Relaxed structures from a DFT study of these cases:
- (dimethylamino)dimethyl(octyl)silane adsorbed on methylated amorphous SiO2 (a model of SiOCH), with 2.8 Si-CH3 and 1.4 OH per nm²
- the reaction O-H* + SiMe2(nOct)(NMe2) → O-SiMe2(nOct)* + HNMe2 (SiMe2(nOct)(NMe2) = (dimethylamino)dimethyl(octyl)silane) on methylated amorphous SiO2 (a model of SiOCH), with 2.8 Si-CH3 and 1.4 OH per nm²

They can include metastable forms and reference structures, such as a clean host or a free molecule. Learned potentials proposed many of the starting structures, and made any amorphous part.

A slab (C8H40O112Si58), relaxed in r2SCAN+rVV10 with the first 68 atoms held:
218
Lattice="16.9037 0 0 -0.0083 17.1644 0 0 0 35" pbc="T T F"
H 10.616 1.342 6
H 2.16 9.924 6
H 2.668 0.668 6.221
H 15.612 7.37 6.189
H 7.798 8.538 6.236
H 11.116 9.25 6.221
H 7.156 15.952 6.189
H 16.246 17.12 6.236
O 8.445 7.943 6.618
O 16.893 16.526 6.618
O 2.127 1.013 6.933
O 10.575 9.595 6.933
O 16.772 5.327 7.092
O 8.316 13.909 7.092
H 2.018 3.974 7.212
H 10.465 12.556 7.212
Si 10.798 1.414 7.449
Si 15.903 6.655 7.436
Si 2.342 9.997 7.449
Si 7.447 15.237 7.436
O 12.301 2.023 7.744
Si 9.534 8.569 7.654
O 3.845 10.606 7.744
Si 1.078 17.151 7.654
H 5.013 0.811 7.884
H 13.46 9.394 7.884
Si 1.007 4.649 8.027
Si 9.455 13.231 8.027
O 9.667 2.399 8.086
O 14.518 6.223 8.148
O 2.218 8.501 8.092
O 1.211 10.981 8.086
O 6.062 14.805 8.148
O 10.665 17.083 8.092
O 10.306 7.273 8.21
O 1.85 15.855 8.21
O 16.693 7.598 8.481
O 8.237 16.18 8.481
O 14.925 2.126 8.704
O 6.469 10.708 8.704
O 0.374 0.865 8.784
O 1.732 5.892 8.81
O 8.822 9.447 8.784
O 10.179 14.474 8.81
O 10.386 4.781 8.875
O 1.93 13.363 8.875
Si 13.327 1.973 9
O 0.263 3.551 8.951
Si 1.32 7.47 8.968
Si 4.871 10.555 9
O 8.71 12.133 8.951
Si 9.767 16.052 8.968
Si 16.445 2.143 9.301
Si 9.608 3.452 9.312
Si 10.824 6.255 9.346
Si 7.989 10.725 9.301
Si 1.152 12.034 9.312
Si 2.368 14.837 9.346
O 13.062 0.506 9.647
O 4.606 9.089 9.647
O 8.096 3.811 9.835
O 16.543 12.393 9.835
O 12.956 3.131 10.101
O 4.5 11.713 10.101
O 10.35 2.717 10.562
O 1.894 11.3 10.562
O 10.039 6.651 10.685
O 1.583 15.233 10.685
Si 5.177 0.868 9.331
Si 13.624 9.453 9.331
O 6.312 1.99 9.468
O 14.758 10.573 9.47
O 12.415 6.213 9.662
Si 14.004 6.525 9.669
O 3.96 14.795 9.661
Si 5.549 15.106 9.67
O 14.191 8.089 9.99
O 5.735 16.67 9.991
O 3.828 1.244 10.151
O 12.273 9.823 10.151
O 1.277 7.913 10.517
O 9.723 16.498 10.516
Si 7.004 2.898 10.579
Si 15.45 11.483 10.582
O 14.904 5.769 10.809
O 6.453 14.351 10.807
O 16.465 1.993 10.904
O 8.011 10.57 10.904
Si 13.213 0.096 11.212
Si 4.756 8.683 11.212
O 5.828 3.764 11.289
O 14.273 12.348 11.291
O 2.095 2.517 11.543
O 6.185 8.013 11.475
O 10.542 11.094 11.548
O 14.631 16.59 11.477
O 7.912 1.989 11.582
O 16.36 10.572 11.583
Si 3.271 1.401 11.666
Si 13.145 2.994 11.714
O 3.551 7.751 11.72
Si 11.722 9.984 11.668
Si 4.69 11.579 11.715
O 11.997 16.332 11.719
Si 9.472 2.357 11.918
Si 0.55 2.765 11.927
O 0.135 4.359 11.868
Si 1.015 10.941 11.92
Si 8.996 11.34 11.932
O 8.584 12.934 11.875
Si 15.483 4.879 12.036
Si 1.982 8.094 11.952
Si 7.029 13.46 12.037
Si 10.429 16.675 11.952
O 13.116 1.439 12.095
O 14.615 3.528 12.072
Si 10.069 7.359 12.132
O 4.661 10.023 12.097
O 6.162 12.109 12.063
Si 1.607 15.94 12.134
O 11.205 8.533 12.216
O 2.744 17.117 12.213
O 8.652 8.076 12.336
O 0.192 16.663 12.333
O 10.173 1.026 12.518
O 1.715 9.607 12.517
O 4.439 2.012 12.645
O 12.892 10.591 12.643
O 12.133 3.725 12.741
O 3.682 12.312 12.742
Si 5.174 3.471 12.751
Si 7.123 7.875 12.779
Si 13.621 12.056 12.755
Si 15.57 16.46 12.784
O 9.374 3.661 12.866
O 0.922 12.241 12.87
O 1.41 7.065 13.034
O 9.853 15.651 13.035
O 10.199 6.205 13.264
O 6.855 6.364 13.279
O 1.738 14.784 13.26
O 15.301 14.953 13.292
O 0.385 2.199 13.418
O 4.123 4.557 13.35
O 8.831 10.761 13.419
O 12.563 13.131 13.357
O 15.38 5.486 13.538
O 6.919 14.071 13.535
O 6.462 3.654 13.743
O 14.91 12.241 13.743
H 9.229 13.332 13.74
H 0.773 4.75 13.753
O 15.298 0.484 13.871
O 6.856 9.043 13.893
Si 9.678 4.825 13.955
Si 1.218 13.409 13.961
Si 6.836 5.14 14.343
Si 12.195 3.64 14.406
Si 3.741 12.231 14.409
Si 15.281 13.726 14.354
Si 16.176 1.716 14.492
Si 7.718 10.305 14.504
O 1.028 5.055 14.634
Si 1.622 6.581 14.576
O 9.465 13.639 14.625
Si 10.066 15.16 14.576
H 11.447 1.365 14.716
H 13.204 1.387 14.709
H 2.993 9.955 14.71
H 4.75 9.977 14.72
O 6.873 11.634 14.83
O 15.346 3.054 14.854
O 10.81 4.288 14.948
Si 14.951 4.645 14.906
O 13.333 4.657 14.919
Si 4.096 5.086 14.929
O 8.356 5.062 14.88
O 2.355 12.874 14.95
O 4.878 13.247 14.923
Si 6.497 13.228 14.907
O 16.801 13.635 14.883
Si 12.535 13.66 14.939
C 12.323 1.925 15.047
O 3.209 6.444 14.958
C 3.865 10.515 15.049
O 11.652 15.024 14.955
O 5.639 5.472 15.381
H 16.711 7.98 15.432
O 14.079 14.048 15.386
H 8.257 16.567 15.435
H 9.85 0.131 15.704
H 2.566 3.327 15.669
C 0.838 7.778 15.725
H 1.387 8.721 15.69
C 9.285 16.356 15.73
O 16.88 1.094 15.81
H 10.975 11.939 15.754
O 8.423 9.842 15.885
C 3.502 3.743 16.04
H 8.607 8.912 16.019
H 12.322 1.951 16.14
H 4.248 2.946 16.091
H 3.852 10.542 16.142
H 12.668 11.509 16.068
C 11.944 12.329 16.061
H 0.457 1.69 16.387
C 15.48 5.398 16.492
H 15.231 6.459 16.532
C 7.038 13.964 16.495
H 6.81 15.029 16.539
H 16.54 5.275 16.695
H 8.094 13.812 16.698
H 0.847 7.431 16.759
H 9.289 15.999 16.76
H 3.345 4.115 17.054
H 11.86 12.699 17.085
H 14.91 4.9 17.28
H 6.457 13.472 17.279

A slab (C18H62O112Si59), relaxed in r2SCAN+rVV10 with the first 68 atoms held:
251
Lattice="16.9037 0 0 -0.0083 17.1644 0 0 0 35" pbc="T T F"
H 10.616 1.342 6
H 2.16 9.924 6
H 2.668 0.668 6.221
H 15.612 7.37 6.189
H 7.798 8.538 6.236
H 11.116 9.25 6.221
H 7.156 15.952 6.189
H 16.246 17.12 6.236
O 8.445 7.943 6.618
O 16.893 16.526 6.618
O 2.127 1.013 6.933
O 10.575 9.595 6.933
O 16.772 5.327 7.092
O 8.316 13.909 7.092
H 2.018 3.974 7.212
H 10.465 12.556 7.212
Si 10.798 1.414 7.449
Si 15.903 6.655 7.436
Si 2.342 9.997 7.449
Si 7.447 15.237 7.436
O 12.301 2.023 7.744
Si 9.534 8.569 7.654
O 3.845 10.606 7.744
Si 1.078 17.151 7.654
H 5.013 0.811 7.884
H 13.46 9.394 7.884
Si 1.007 4.649 8.027
Si 9.455 13.231 8.027
O 9.667 2.399 8.086
O 14.518 6.223 8.148
O 2.218 8.501 8.092
O 1.211 10.981 8.086
O 6.062 14.805 8.148
O 10.665 17.083 8.092
O 10.306 7.273 8.21
O 1.85 15.855 8.21
O 16.693 7.598 8.481
O 8.237 16.18 8.481
O 14.925 2.126 8.704
O 6.469 10.708 8.704
O 0.374 0.865 8.784
O 1.732 5.892 8.81
O 8.822 9.447 8.784
O 10.179 14.474 8.81
O 10.386 4.781 8.875
O 1.93 13.363 8.875
Si 13.327 1.973 9
O 0.263 3.551 8.951
Si 1.32 7.47 8.968
Si 4.871 10.555 9
O 8.71 12.133 8.951
Si 9.767 16.052 8.968
Si 16.445 2.143 9.301
Si 9.608 3.452 9.312
Si 10.824 6.255 9.346
Si 7.989 10.725 9.301
Si 1.152 12.034 9.312
Si 2.368 14.837 9.346
O 13.062 0.506 9.647
O 4.606 9.089 9.647
O 8.096 3.811 9.835
O 16.543 12.393 9.835
O 12.956 3.131 10.101
O 4.5 11.713 10.101
O 10.35 2.717 10.562
O 1.894 11.3 10.562
O 10.039 6.651 10.685
O 1.583 15.233 10.685
Si 5.178 0.866 9.33
Si 13.628 9.45 9.331
O 6.313 1.987 9.464
O 14.761 10.572 9.47
O 12.415 6.213 9.66
Si 14.004 6.524 9.669
O 3.959 14.795 9.66
Si 5.549 15.104 9.67
O 14.195 8.087 9.99
O 5.735 16.669 9.991
O 3.828 1.243 10.148
O 12.278 9.82 10.149
O 1.273 7.913 10.517
O 9.72 16.494 10.517
Si 7 2.9 10.575
Si 15.45 11.483 10.582
O 14.898 5.763 10.809
O 6.445 14.347 10.811
O 16.468 1.994 10.904
O 8.016 10.573 10.903
Si 13.21 0.101 11.214
Si 4.754 8.681 11.212
O 5.82 3.767 11.277
O 14.273 12.348 11.29
O 2.097 2.521 11.539
O 6.181 8.012 11.479
O 10.552 11.105 11.53
O 14.628 16.6 11.489
O 7.906 1.992 11.582
O 16.36 10.574 11.585
Si 3.27 1.403 11.663
Si 13.144 2.997 11.714
O 3.548 7.747 11.717
Si 11.723 9.986 11.664
Si 4.692 11.576 11.714
O 11.994 16.333 11.717
Si 9.466 2.359 11.916
Si 0.552 2.77 11.925
O 0.133 4.363 11.871
Si 1.016 10.941 11.92
Si 9.007 11.351 11.921
O 8.587 12.942 11.861
Si 15.478 4.874 12.037
Si 1.981 8.092 11.951
Si 7.03 13.453 12.036
Si 10.426 16.673 11.951
O 13.102 1.443 12.098
O 14.618 3.518 12.073
Si 10.062 7.365 12.131
O 4.649 10.021 12.096
O 6.168 12.098 12.066
Si 1.606 15.941 12.134
O 11.199 8.539 12.212
O 2.741 17.12 12.211
O 8.646 8.082 12.33
O 0.19 16.661 12.338
O 10.162 1.024 12.513
O 1.714 9.606 12.517
O 4.44 2.012 12.639
O 12.893 10.591 12.642
Si 5.17 3.475 12.741
O 12.137 3.741 12.734
O 3.689 12.315 12.743
Si 7.12 7.894 12.787
Si 13.623 12.055 12.755
Si 15.569 16.467 12.795
O 9.374 3.662 12.865
O 0.928 12.24 12.871
O 1.409 7.065 13.035
O 9.859 15.649 13.039
O 4.115 4.554 13.345
O 10.189 6.209 13.261
O 6.844 6.389 13.306
O 1.742 14.784 13.259
O 15.294 14.962 13.307
O 0.391 2.205 13.417
O 8.857 10.785 13.411
O 12.565 13.128 13.362
O 15.364 5.482 13.537
O 6.925 14.053 13.538
O 6.462 3.664 13.725
O 14.915 12.244 13.739
H 0.763 4.756 13.765
H 9.229 13.334 13.771
O 15.306 0.493 13.884
O 6.849 9.088 13.868
Si 9.669 4.831 13.954
Si 1.224 13.409 13.961
Si 6.83 5.144 14.344
Si 12.181 3.634 14.398
Si 3.746 12.223 14.408
Si 15.284 13.725 14.358
H 11.503 1.321 14.489
Si 16.19 1.724 14.499
Si 7.765 10.3 14.501
O 1.01 5.069 14.646
Si 1.621 6.588 14.579
Si 10.076 15.171 14.584
H 3.017 9.93 14.676
H 4.773 9.984 14.735
O 9.46 13.657 14.652
H 13.217 1.413 14.873
O 15.369 3.063 14.878
O 10.805 4.297 14.942
O 13.331 4.627 14.935
Si 14.949 4.649 14.915
Si 4.086 5.074 14.926
O 8.348 5.056 14.881
O 6.912 11.624 14.873
O 2.363 12.874 14.949
O 4.894 13.22 14.934
Si 6.513 13.216 14.916
O 16.806 13.634 14.883
Si 12.539 13.655 14.944
C 12.259 1.907 15.013
O 3.206 6.438 14.96
C 3.869 10.503 15.043
O 11.661 15.022 14.96
O 5.628 5.447 15.386
H 16.73 8.015 15.434
O 14.083 14.036 15.396
H 8.302 16.634 15.432
H 9.917 0.148 15.701
H 2.541 3.322 15.661
C 0.855 7.801 15.724
H 1.416 8.736 15.681
C 9.322 16.391 15.731
O 0.006 1.1 15.809
O 8.546 9.731 15.776
H 10.964 11.945 15.752
C 3.481 3.729 16.03
H 12.013 1.911 16.077
H 4.221 2.926 16.073
H 3.824 10.528 16.135
H 12.651 11.498 16.073
C 11.936 12.325 16.064
H 0.433 1.706 16.416
H 6.856 15.093 16.442
C 15.457 5.458 16.48
H 15.202 6.518 16.47
C 7.034 14.018 16.481
H 10.582 7.056 16.593
H 16.515 5.349 16.699
H 8.076 13.837 16.728
H 6.981 7.23 16.755
H 0.863 7.46 16.76
H 9.312 16.038 16.762
H 3.332 4.098 17.047
H 5.906 8.598 17.002
H 11.854 12.696 17.088
H 13.561 2.977 17.325
H 14.881 4.991 17.282
Si 8.268 9.274 17.348
H 6.407 13.614 17.279
H 12.11 4.892 17.357
C 6.813 8.113 17.374
H 14.862 0.854 17.465
H 9.239 6.43 17.522
H 13.147 0.496 17.644
C 10.146 7.039 17.598
H 10.545 4.375 17.943
H 10.653 9.132 17.902
H 6.983 11.304 17.921
C 9.795 8.465 18.048
C 13.992 1.015 18.104
C 11.456 4.912 18.234
C 13.686 2.495 18.3
C 7.879 10.818 18.316
H 8.698 11.538 18.261
H 6.608 7.765 18.39
C 11.101 6.357 18.576
H 11.588 2.224 18.696
H 12.019 6.951 18.665
H 14.542 2.989 18.775
H 14.187 0.53 19.064
H 9.625 8.454 19.135
C 12.449 2.723 19.161
C 12.103 4.189 19.414
H 7.699 10.594 19.37
H 10.635 6.377 19.57
H 13.008 4.727 19.724
H 12.604 2.217 20.12
H 11.416 4.25 20.264

A slab (C18H62O112Si59), relaxed in r2SCAN+rVV10 with the first 68 atoms held:
251
Lattice="16.9037 0 0 -0.0083 17.1644 0 0 0 35" pbc="T T F"
H 10.616 1.342 6
H 2.16 9.924 6
H 2.668 0.668 6.221
H 15.612 7.37 6.189
H 7.798 8.538 6.236
H 11.116 9.25 6.221
H 7.156 15.952 6.189
H 16.246 17.12 6.236
O 8.445 7.943 6.618
O 16.893 16.526 6.618
O 2.127 1.013 6.933
O 10.575 9.595 6.933
O 16.772 5.327 7.092
O 8.316 13.909 7.092
H 2.018 3.974 7.212
H 10.465 12.556 7.212
Si 10.798 1.414 7.449
Si 15.903 6.655 7.436
Si 2.342 9.997 7.449
Si 7.447 15.237 7.436
O 12.301 2.023 7.744
Si 9.534 8.569 7.654
O 3.845 10.606 7.744
Si 1.078 17.151 7.654
H 5.013 0.811 7.884
H 13.46 9.394 7.884
Si 1.007 4.649 8.027
Si 9.455 13.231 8.027
O 9.667 2.399 8.086
O 14.518 6.223 8.148
O 2.218 8.501 8.092
O 1.211 10.981 8.086
O 6.062 14.805 8.148
O 10.665 17.083 8.092
O 10.306 7.273 8.21
O 1.85 15.855 8.21
O 16.693 7.598 8.481
O 8.237 16.18 8.481
O 14.925 2.126 8.704
O 6.469 10.708 8.704
O 0.374 0.865 8.784
O 1.732 5.892 8.81
O 8.822 9.447 8.784
O 10.179 14.474 8.81
O 10.386 4.781 8.875
O 1.93 13.363 8.875
Si 13.327 1.973 9
O 0.263 3.551 8.951
Si 1.32 7.47 8.968
Si 4.871 10.555 9
O 8.71 12.133 8.951
Si 9.767 16.052 8.968
Si 16.445 2.143 9.301
Si 9.608 3.452 9.312
Si 10.824 6.255 9.346
Si 7.989 10.725 9.301
Si 1.152 12.034 9.312
Si 2.368 14.837 9.346
O 13.062 0.506 9.647
O 4.606 9.089 9.647
O 8.096 3.811 9.835
O 16.543 12.393 9.835
O 12.956 3.131 10.101
O 4.5 11.713 10.101
O 10.35 2.717 10.562
O 1.894 11.3 10.562
O 10.039 6.651 10.685
O 1.583 15.233 10.685
Si 5.177 0.869 9.33
Si 13.626 9.451 9.331
O 6.313 1.989 9.464
O 14.76 10.573 9.469
O 12.415 6.213 9.661
Si 14.004 6.525 9.669
O 3.959 14.795 9.661
Si 5.548 15.107 9.668
O 14.193 8.088 9.99
O 5.734 16.671 9.991
O 3.828 1.244 10.15
O 12.276 9.822 10.15
O 1.276 7.913 10.517
O 9.723 16.495 10.517
Si 7.002 2.899 10.576
Si 15.45 11.482 10.581
O 14.904 5.767 10.807
O 6.452 14.352 10.803
O 16.465 1.992 10.904
O 8.015 10.575 10.904
Si 13.215 0.096 11.212
Si 4.758 8.684 11.214
O 5.823 3.765 11.281
O 14.272 12.346 11.29
O 2.096 2.516 11.543
O 6.185 8.017 11.487
O 10.548 11.1 11.538
O 14.631 16.589 11.48
O 7.909 1.989 11.58
O 16.359 10.571 11.582
Si 3.272 1.4 11.666
Si 13.146 2.993 11.712
O 3.551 7.751 11.719
Si 11.722 9.984 11.667
Si 4.691 11.58 11.714
O 11.997 16.333 11.719
Si 9.469 2.357 11.917
Si 0.551 2.765 11.926
O 0.136 4.358 11.866
Si 1.015 10.94 11.919
Si 9.003 11.352 11.925
O 8.586 12.945 11.865
Si 15.485 4.878 12.034
Si 1.983 8.093 11.951
Si 7.03 13.462 12.032
Si 10.429 16.674 11.953
O 13.118 1.439 12.095
O 14.614 3.529 12.076
Si 10.065 7.361 12.133
O 4.654 10.025 12.097
O 6.165 12.109 12.06
Si 1.607 15.939 12.135
O 11.203 8.534 12.214
O 2.743 17.117 12.213
O 8.65 8.081 12.34
O 0.191 16.657 12.339
O 10.17 1.026 12.516
O 1.715 9.606 12.517
O 4.441 2.012 12.642
O 12.892 10.588 12.643
Si 5.174 3.474 12.745
O 12.126 3.721 12.731
O 3.685 12.316 12.742
Si 7.124 7.896 12.796
Si 13.621 12.052 12.754
Si 15.568 16.46 12.789
O 9.371 3.659 12.866
O 0.922 12.24 12.869
O 1.414 7.064 13.034
O 9.86 15.652 13.04
O 4.119 4.553 13.349
O 10.196 6.202 13.261
O 6.85 6.39 13.312
O 1.74 14.781 13.26
O 15.29 14.957 13.304
O 0.387 2.199 13.418
O 8.846 10.789 13.417
O 12.562 13.125 13.36
O 15.387 5.487 13.535
O 6.917 14.075 13.528
O 6.466 3.663 13.73
O 14.911 12.239 13.741
H 0.769 4.753 13.753
H 9.22 13.337 13.758
O 15.299 0.488 13.874
O 6.854 9.085 13.883
Si 9.675 4.825 13.954
Si 1.217 13.407 13.96
Si 6.834 5.143 14.349
Si 12.192 3.631 14.394
Si 3.742 12.235 14.408
Si 15.279 13.722 14.358
Si 16.181 1.717 14.495
Si 7.742 10.326 14.503
H 11.471 1.343 14.643
O 1.03 5.055 14.634
Si 1.626 6.58 14.576
O 9.458 13.65 14.641
Si 10.072 15.166 14.583
H 3.016 9.946 14.689
H 4.772 9.994 14.74
H 13.223 1.395 14.765
O 6.867 11.645 14.832
O 15.358 3.057 14.865
O 10.811 4.284 14.942
O 13.337 4.645 14.897
Si 14.956 4.647 14.903
Si 4.089 5.073 14.93
O 8.355 5.052 14.884
O 2.352 12.87 14.95
Si 6.493 13.238 14.902
O 4.873 13.257 14.924
Si 12.533 13.649 14.943
O 16.8 13.634 14.883
C 12.31 1.917 15.037
O 3.21 6.438 14.963
C 3.872 10.518 15.049
O 11.656 15.016 14.964
O 5.632 5.446 15.39
H 16.708 7.963 15.448
O 14.077 14.03 15.395
H 8.284 16.606 15.441
H 9.891 0.142 15.706
H 2.556 3.307 15.655
C 0.844 7.783 15.722
H 1.376 8.734 15.657
H 10.97 11.917 15.728
C 9.309 16.377 15.735
O 16.887 1.092 15.811
O 8.501 9.823 15.814
C 3.486 3.728 16.034
H 10.921 8.361 16.04
H 12.227 1.944 16.127
H 4.236 2.936 16.094
H 3.831 10.546 16.141
H 12.659 11.5 16.084
C 11.93 12.314 16.058
H 9.744 7.091 16.265
H 0.441 1.69 16.403
H 12.149 6.351 16.398
C 15.469 5.419 16.485
H 15.166 6.466 16.528
C 7.03 14.005 16.479
H 6.832 15.077 16.482
H 16.536 5.347 16.671
H 8.079 13.834 16.7
H 0.882 7.455 16.762
C 10.51 7.678 16.79
H 6.022 8.364 16.792
H 9.308 16.022 16.766
H 7.226 7.086 16.885
H 3.316 4.102 17.046
H 11.82 12.688 17.079
H 14.935 4.896 17.282
C 11.594 6.716 17.267
C 6.899 8.02 17.347
H 6.426 13.56 17.274
H 12.682 4.277 17.399
H 10.266 5.042 17.399
Si 8.259 9.291 17.365
H 12.314 7.254 17.898
C 9.862 8.511 17.906
C 11.044 5.506 18.017
H 10.863 2.74 18.083
H 6.816 11.159 18.105
H 13.304 2.029 18.21
C 12.115 4.465 18.318
H 10.569 9.271 18.257
H 8.522 11.555 18.329
H 6.575 7.781 18.364
C 7.783 10.755 18.413
H 11.519 0.328 18.603
C 11.567 3.138 18.825
H 9.642 7.879 18.774
H 12.835 4.87 19.041
H 10.559 5.813 18.951
C 12.657 2.106 19.092
C 12.105 0.729 19.434
H 7.708 10.478 19.467
H 12.902 0.016 19.65
H 10.982 3.296 19.739
H 13.299 2.465 19.904
H 11.45 0.774 20.308

A slab (C20H69NO112Si59), relaxed in r2SCAN+rVV10 with the first 68 atoms held:
261
Lattice="16.9037 0 0 -0.0083 17.1644 0 0 0 35" pbc="T T F"
H 10.616 1.342 6
H 2.16 9.924 6
H 2.668 0.668 6.221
H 15.612 7.37 6.189
H 7.798 8.538 6.236
H 11.116 9.25 6.221
H 7.156 15.953 6.189
H 16.245 17.12 6.236
O 8.445 7.943 6.618
O 16.893 16.526 6.618
O 2.127 1.013 6.933
O 10.575 9.595 6.933
O 16.772 5.327 7.092
O 8.316 13.909 7.092
H 2.018 3.974 7.212
H 10.465 12.556 7.212
Si 10.798 1.415 7.449
Si 15.903 6.655 7.436
Si 2.342 9.997 7.449
Si 7.447 15.237 7.436
O 12.301 2.023 7.743
Si 9.534 8.569 7.654
O 3.845 10.605 7.743
Si 1.078 17.151 7.654
H 5.013 0.811 7.884
H 13.461 9.393 7.884
Si 1.007 4.649 8.027
Si 9.455 13.231 8.027
O 9.667 2.399 8.086
O 14.518 6.223 8.147
O 2.218 8.501 8.092
O 1.211 10.981 8.086
O 6.062 14.805 8.147
O 10.665 17.083 8.092
O 10.306 7.273 8.21
O 1.85 15.855 8.21
O 16.693 7.598 8.481
O 8.237 16.18 8.481
O 14.925 2.126 8.704
O 6.469 10.708 8.704
O 0.375 0.865 8.784
O 1.732 5.891 8.81
O 8.822 9.447 8.784
O 10.179 14.474 8.81
O 10.386 4.781 8.875
O 1.93 13.363 8.875
Si 13.327 1.973 9.001
O 0.263 3.551 8.951
Si 1.32 7.47 8.968
Si 4.871 10.555 9.001
O 8.71 12.133 8.951
Si 9.767 16.052 8.968
Si 16.445 2.143 9.301
Si 9.608 3.451 9.312
Si 10.825 6.255 9.346
Si 7.989 10.725 9.301
Si 1.152 12.034 9.312
Si 2.369 14.837 9.346
O 13.062 0.506 9.647
O 4.605 9.089 9.647
O 8.096 3.811 9.835
O 16.543 12.393 9.835
O 12.956 3.131 10.101
O 4.5 11.713 10.101
O 10.351 2.717 10.562
O 1.894 11.3 10.562
O 10.039 6.651 10.685
O 1.583 15.233 10.685
Si 5.173 0.87 9.328
Si 13.624 9.452 9.332
O 6.307 1.992 9.463
O 14.753 10.577 9.476
O 12.416 6.212 9.663
Si 14.005 6.524 9.67
O 3.961 14.795 9.665
Si 5.552 15.109 9.669
O 14.193 8.088 9.99
O 5.73 16.674 9.99
O 3.819 1.244 10.142
O 12.273 9.821 10.152
O 1.277 7.918 10.516
O 9.72 16.499 10.513
Si 6.996 2.903 10.574
Si 15.45 11.486 10.585
O 14.904 5.768 10.813
O 6.475 14.366 10.795
O 16.467 1.989 10.903
O 8.012 10.574 10.906
Si 13.203 0.106 11.215
Si 4.761 8.698 11.222
O 5.815 3.77 11.273
O 14.277 12.35 11.305
O 2.092 2.518 11.543
O 6.185 8.042 11.532
O 14.625 16.609 11.483
O 7.903 1.993 11.579
O 16.359 10.575 11.586
O 10.539 11.085 11.554
Si 3.267 1.402 11.659
Si 13.146 3.002 11.714
O 3.553 7.762 11.721
Si 11.719 9.977 11.67
Si 4.69 11.594 11.715
O 11.994 16.331 11.72
Si 9.466 2.346 11.909
Si 0.547 2.759 11.931
O 0.135 4.354 11.882
Si 1.985 8.101 11.95
Si 1.016 10.944 11.919
Si 8.994 11.331 11.95
O 8.59 12.931 11.89
Si 10.424 16.668 11.947
Si 15.481 4.872 12.039
O 6.161 12.132 12.038
Si 7.039 13.473 12.03
O 13.093 1.448 12.101
O 14.628 3.512 12.054
Si 10.058 7.364 12.128
O 4.652 10.041 12.103
Si 1.608 15.943 12.13
O 11.211 8.521 12.21
O 2.742 17.119 12.212
O 8.653 8.096 12.331
O 0.191 16.662 12.327
O 10.162 1.017 12.511
O 1.715 9.613 12.52
O 4.437 2.01 12.632
O 12.892 10.584 12.645
Si 5.16 3.475 12.735
O 12.163 3.767 12.744
O 3.685 12.332 12.744
Si 7.138 7.904 12.829
Si 13.618 12.046 12.764
Si 15.571 16.449 12.777
O 9.399 3.641 12.866
O 0.918 12.25 12.865
O 1.412 7.073 13.031
O 9.842 15.645 13.024
O 4.109 4.553 13.344
O 10.166 6.204 13.262
O 6.884 6.379 13.31
O 1.735 14.795 13.265
O 15.309 14.93 13.257
O 0.384 2.174 13.416
O 8.848 10.759 13.44
O 12.56 13.12 13.373
O 15.357 5.47 13.543
O 6.915 14.104 13.519
O 6.45 3.652 13.72
H 0.786 4.763 13.713
H 9.243 13.323 13.746
O 14.907 12.23 13.757
O 15.317 0.439 13.909
Si 9.67 4.812 13.949
O 6.912 9.046 13.972
Si 1.219 13.413 13.957
Si 6.828 5.128 14.338
Si 15.284 13.721 14.34
Si 12.196 3.655 14.409
Si 3.749 12.258 14.411
H 11.437 1.373 14.505
Si 16.187 1.703 14.502
O 1.024 5.056 14.603
Si 1.624 6.578 14.569
Si 7.745 10.349 14.567
O 9.488 13.64 14.626
Si 10.067 15.167 14.566
H 3.008 9.984 14.728
H 4.768 10.008 14.729
O 6.811 11.659 14.728
H 13.169 1.394 14.81
O 15.324 3.023 14.826
Si 14.965 4.618 14.916
O 8.343 4.987 14.872
Si 4.084 5.069 14.929
H 11.692 7.889 14.931
Si 6.483 13.248 14.881
O 4.862 13.305 14.92
O 16.801 13.649 14.882
Si 12.539 13.692 14.937
O 11.661 15.059 14.929
C 12.238 1.921 15.003
O 10.821 4.33 14.95
O 13.344 4.638 14.974
O 3.207 6.436 14.96
O 2.349 12.88 14.951
C 3.883 10.545 15.059
H 11.201 9.574 15.158
O 5.631 5.45 15.378
H 16.724 7.998 15.42
O 14.089 14.077 15.37
H 8.258 16.572 15.431
H 12.862 9.072 15.478
C 11.815 8.768 15.568
H 9.854 0.138 15.688
H 2.524 3.344 15.74
H 9.576 7.032 15.703
C 0.845 7.778 15.721
H 1.411 8.712 15.694
C 9.288 16.363 15.721
O 0.021 1.247 15.869
H 10.961 12.045 15.88
H 4.216 2.91 16.044
C 3.495 3.732 16.044
O 8.395 10.094 15.99
H 0.038 0.317 16.095
H 12.043 1.916 16.077
H 12.656 11.585 16.148
C 11.954 12.421 16.126
H 3.875 10.578 16.152
H 8.94 9.373 16.446
C 15.563 5.338 16.493
H 15.407 6.416 16.533
H 8.011 7.222 16.502
C 7.059 13.936 16.481
H 6.861 15.005 16.554
H 14.816 16.712 16.647
H 16.613 5.122 16.672
C 9.086 7.094 16.674
H 8.112 13.748 16.667
H 0.843 7.423 16.753
H 9.297 16.007 16.752
H 12.07 6.054 17.007
H 3.416 4.096 17.071
H 11.926 12.847 17.132
H 14.056 1.893 17.207
H 9.236 6.14 17.195
H 14.971 4.889 17.294
Si 11.379 8.382 17.34
H 6.473 13.439 17.258
N 9.616 8.24 17.406
H 12.965 4.096 17.692
C 14.754 16.432 17.703
C 12.232 6.78 17.811
H 13.311 6.993 17.791
H 13.794 15.926 17.826
H 15.537 15.699 17.908
H 12.843 1.107 18.202
C 13.844 1.559 18.23
H 11.271 10.653 18.336
H 12.912 10.013 18.369
H 15.867 0.922 18.548
H 7.853 8.577 18.488
C 11.861 9.752 18.511
C 14.862 0.49 18.607
C 12.791 3.815 18.736
C 8.92 8.422 18.679
H 11.788 3.37 18.762
H 10.843 5.782 19.134
C 13.823 2.77 19.151
H 14.819 3.23 19.164
C 11.867 6.173 19.171
H 9.3 9.302 19.196
H 9.024 7.553 19.341
C 12.815 5.058 19.618
H 13.836 5.459 19.644
H 11.735 9.461 19.556
H 14.713 0.191 19.65
H 11.864 6.953 19.94
H 13.625 2.449 20.181
H 12.576 4.767 20.647
